Relaxed structures: Fm-3m BaF2(110) on C2/m AlNbO4(110)

3 cells of BaF2(110) on 2 of AlNbO4(110), with [1-12] along [1-12]; the film is strained by +1.3% and −3.7% in the plane and +1.2% along its normal. The learned potential PET-MAD placed the film on the substrate, for up to three pairs of terminations. DFT then relaxed up to 6 Å on each side of the interface, with the rest of the substrate held and the rest of the film rigid, and the same atoms of each slab alone.

The interface (24 Al, 27 Ba, 54 F, 24 Nb and 96 O atoms), relaxed in r2SCAN+rVV10:
225
Lattice="-4.4462 6.1866 0 -8.2298 -6.1866 0 0 0 53.76" pbc="T T F"
O -10.573 -0.026 7.037
O -4.235 -0.026 7.037
O -8.838 2.087 7.392
O -2.5 2.087 7.392
O -8.675 -1.704 7.509
O -2.337 -1.704 7.509
Al -8.878 0.165 7.681
Al -2.54 0.165 7.681
O -7.07 0.463 7.795
O -0.732 0.463 7.795
Nb -8.951 -3.448 7.959
Nb -7.06 2.739 7.959
O -7.184 -4.009 8.408
O -5.292 2.178 8.408
Nb -11.686 -0.088 8.491
Nb -5.348 -0.088 8.491
O -5.53 -1.879 8.745
O -3.638 4.307 8.745
Al -5.476 -3.663 8.981
Al -3.585 2.523 8.981
O -9.678 0.585 9.278
O -3.34 0.585 9.278
O -9.759 -3.369 9.607
O -7.867 2.817 9.607
O -11.825 0.338 10.54
O -5.487 0.338 10.54
O -5.599 -3.661 10.885
O -3.707 2.526 10.885
Al -9.973 0.57 11.136
Al -3.635 0.57 11.136
O -9.787 -1.235 11.391
O -3.448 -1.235 11.391
Nb -9.929 -3.009 11.527
Nb -8.037 3.178 11.527
O -8.211 0.881 11.668
O -1.873 0.881 11.668
O -8.25 -3.587 12.048
O -6.358 2.6 12.048
Nb -8.409 -5.885 12.217
Nb -6.518 0.302 12.217
O -6.652 -1.481 12.345
O -4.761 4.705 12.345
Al -6.505 -3.295 12.564
Al -4.613 2.892 12.564
O -10.84 0.944 12.784
O -4.502 0.944 12.784
O -4.657 -3.073 13.119
O -2.765 3.113 13.119
O -8.463 -5.494 14.138
O -6.572 0.693 14.138
O -6.726 -3.325 14.472
O -4.834 2.862 14.472
Al -11.061 0.914 14.692
Al -4.723 0.914 14.692
O -10.914 -0.9 14.911
O -4.576 -0.9 14.911
Nb -4.711 -2.683 15.039
Nb -2.819 3.504 15.039
O -9.316 1.206 15.208
O -2.978 1.206 15.208
O -9.362 -3.247 15.618
O -7.47 2.94 15.618
Nb -7.63 0.642 15.787
Nb -1.292 0.642 15.787
O -7.765 -1.141 15.915
O -5.873 5.046 15.915
Al -7.617 -2.955 16.134
Al -5.725 3.232 16.134
O -7.506 -4.903 16.354
O -5.614 1.284 16.354
O -5.769 -2.733 16.689
O -3.877 3.453 16.689
O -7.684 1.033 17.708
O -1.346 1.033 17.708
O -7.838 -2.984 18.043
O -5.947 3.202 18.043
Al -7.727 -4.932 18.263
Al -5.835 1.254 18.263
O -12.026 -0.559 18.481
O -5.688 -0.559 18.481
Nb -5.823 -2.343 18.609
Nb -3.931 3.844 18.609
O -10.429 1.546 18.778
O -4.091 1.546 18.778
O -10.474 -2.907 19.188
O -4.136 -2.907 19.188
Nb -8.742 0.982 19.358
Nb -2.404 0.982 19.358
O -8.877 -0.801 19.485
O -2.539 -0.801 19.485
Al -8.729 -2.615 19.704
Al -6.838 3.572 19.704
O -8.618 -4.563 19.924
O -6.727 1.624 19.924
O -6.881 -2.393 20.259
O -4.989 3.794 20.259
O -8.796 1.373 21.278
O -2.458 1.373 21.278
O -8.951 -2.644 21.613
O -7.059 3.542 21.613
Al -8.84 -4.592 21.833
Al -6.948 1.595 21.833
O -6.8 -0.219 22.052
O -0.462 -0.219 22.052
Nb -6.935 -2.003 22.179
Nb -5.043 4.184 22.179
O -7.101 -4.3 22.332
O -5.203 1.893 22.339
O -5.241 -2.578 22.72
O -3.354 3.619 22.768
Nb -9.869 1.316 22.908
Nb -3.522 1.338 22.931
O -9.988 -0.465 23.044
O -3.652 -0.446 23.014
Al -3.493 -2.257 23.216
Al -9.827 -2.27 23.288
O -7.837 1.939 23.487
O -1.506 1.976 23.521
O -6.081 4.143 23.828
O -7.977 -2.052 23.864
O -9.981 1.703 24.815
O -3.641 1.681 24.866
O -3.743 -2.279 25.048
O -10.075 -2.281 25.207
Al -8.004 1.932 25.35
Al -1.719 1.962 25.423
O -1.55 0.156 25.621
O -7.9 0.14 25.704
Nb -8.099 -1.667 25.833
Nb -6.174 4.549 25.775
O -6.257 2.255 25.927
O -8.185 -3.92 26.076
O -6.359 -2.174 26.514
Nb -6.393 -4.45 26.55
Al -4.551 -1.917 26.614
Nb -4.551 1.715 26.591
O -4.523 4.017 26.576
O -4.807 -0.077 26.782
O -11.047 -0.038 26.762
O -8.939 2.368 26.944
Al -10.932 -1.886 26.972
O -2.671 2.356 27.053
O -2.87 -1.672 27.272
O -9.101 -1.659 27.433
F -6.531 -4.14 28.548
F -5.109 1.92 28.56
F -11.352 -1.795 28.782
Ba -7.716 0.409 28.935
Ba -9.053 -3.732 29.165
Ba -5.995 4.344 29.427
F -2.293 0.509 29.566
F -7.88 2.755 29.674
F -8.328 -1.651 30.362
F -6.109 -0.206 30.963
F -7.497 -4.633 31.218
Ba -5.441 -2.868 31.213
F -9.018 0.86 31.264
Ba -10.861 -0.885 31.372
Ba -4 1.153 31.366
F -2.028 2.773 31.443
F -3.279 -1.35 31.47
F -4.734 3.706 31.52
Ba -7.545 0.189 33.411
Ba -8.755 -3.972 33.504
F -6.685 -2.334 33.462
F -12.374 -0.33 33.501
F -2.623 0.644 33.55
F -5.46 1.701 33.529
F -8.426 2.708 33.468
F -9.585 -1.407 33.553
Ba -6.288 4.268 33.568
F -7.388 -4.504 35.717
F -10.19 -3.42 35.717
Ba -5.305 -2.931 35.718
F -3.221 -1.358 35.717
Ba -11.013 -0.869 35.718
F -6.127 -0.379 35.717
F -8.929 0.705 35.717
Ba -4.044 1.193 35.718
F -4.866 3.745 35.717
Ba -8.79 -3.963 37.921
F -6.706 -2.389 37.92
F -9.611 -1.411 37.92
F -12.413 -0.326 37.92
Ba -7.528 0.162 37.921
F -2.643 0.652 37.92
F -5.445 1.736 37.92
F -8.35 2.714 37.92
Ba -6.267 4.286 37.921
F -7.388 -4.504 40.124
F -10.19 -3.42 40.124
Ba -5.305 -2.931 40.124
F -3.221 -1.358 40.124
Ba -11.013 -0.869 40.124
F -6.127 -0.379 40.124
F -8.929 0.705 40.124
Ba -4.044 1.193 40.124
F -4.866 3.745 40.124
Ba -8.79 -3.963 42.317
F -6.692 -2.385 42.348
F -9.619 -1.415 42.346
F -12.4 -0.323 42.348
Ba -7.528 0.162 42.317
F -2.65 0.647 42.346
F -5.431 1.739 42.348
F -8.358 2.709 42.346
Ba -6.267 4.286 42.317
F -7.4 -4.499 44.536
F -10.174 -3.426 44.538
F -3.206 -1.363 44.538
F -6.139 -0.374 44.536
F -8.913 0.699 44.538
F -4.878 3.75 44.536
Ba -5.305 -2.933 44.609
Ba -11.012 -0.871 44.609
Ba -4.043 1.191 44.609
Ba -8.789 -3.965 46.625
Ba -7.527 0.159 46.625
Ba -6.266 4.284 46.625
F -6.792 -2.334 46.704
F -9.523 -1.469 46.706
F -2.554 0.594 46.706
F -5.53 1.791 46.704
F -8.262 2.656 46.706
F -4.269 5.915 46.704

The strained slab of Fm-3m BaF2(110) alone (27 Ba and 54 F atoms), relaxed in r2SCAN+rVV10:
81
Lattice="-4.4462 6.1866 0 -8.2298 -6.1866 0 0 0 30.72" pbc="T T F"
F -6.797 -2.333 6.576
F -9.528 -1.468 6.575
F -2.56 0.594 6.575
F -5.535 1.791 6.576
F -8.267 2.656 6.575
F -4.274 5.915 6.576
Ba -8.794 -3.965 6.655
Ba -7.533 0.16 6.655
Ba -6.271 4.284 6.655
F -7.406 -4.498 8.744
F -10.179 -3.425 8.743
Ba -5.31 -2.932 8.671
F -3.211 -1.363 8.743
Ba -11.018 -0.87 8.671
F -6.144 -0.374 8.744
F -8.918 0.699 8.743
Ba -4.049 1.192 8.671
F -4.883 3.751 8.744
F -6.699 -2.384 10.933
F -9.626 -1.414 10.934
F -12.407 -0.322 10.933
F -2.657 0.648 10.934
F -5.438 1.74 10.933
F -8.365 2.71 10.934
Ba -8.795 -3.963 10.962
Ba -7.534 0.161 10.962
Ba -6.273 4.286 10.962
F -7.394 -4.503 13.156
F -10.196 -3.419 13.156
Ba -5.311 -2.93 13.157
F -3.227 -1.357 13.156
Ba -11.018 -0.868 13.157
F -6.133 -0.378 13.156
F -8.935 0.706 13.156
Ba -4.05 1.194 13.157
F -4.872 3.746 13.156
Ba -8.795 -3.962 15.36
F -6.712 -2.388 15.36
F -9.617 -1.41 15.36
F -12.419 -0.325 15.36
Ba -7.534 0.163 15.36
F -2.649 0.653 15.36
F -5.45 1.737 15.36
F -8.356 2.715 15.36
Ba -6.273 4.287 15.36
F -7.394 -4.503 17.563
F -10.196 -3.419 17.563
Ba -5.311 -2.93 17.563
F -3.227 -1.357 17.563
Ba -11.018 -0.868 17.563
F -6.133 -0.378 17.563
F -8.935 0.706 17.563
Ba -4.05 1.194 17.563
F -4.872 3.746 17.563
Ba -8.795 -3.962 19.756
F -6.698 -2.384 19.787
F -9.625 -1.414 19.786
F -12.406 -0.322 19.787
Ba -7.534 0.163 19.756
F -2.656 0.648 19.786
F -5.437 1.74 19.787
F -8.364 2.71 19.786
Ba -6.273 4.287 19.756
F -7.406 -4.498 21.975
F -10.18 -3.425 21.977
Ba -5.311 -2.932 22.048
F -3.212 -1.362 21.977
Ba -11.018 -0.87 22.048
F -6.145 -0.373 21.975
F -8.919 0.7 21.977
Ba -4.049 1.192 22.048
F -4.884 3.751 21.975
Ba -8.795 -3.964 24.064
F -6.798 -2.333 24.143
F -9.529 -1.468 24.145
Ba -7.533 0.16 24.064
F -2.56 0.595 24.145
F -5.536 1.792 24.143
F -8.268 2.657 24.145
Ba -6.272 4.285 24.064
F -4.275 5.916 24.143
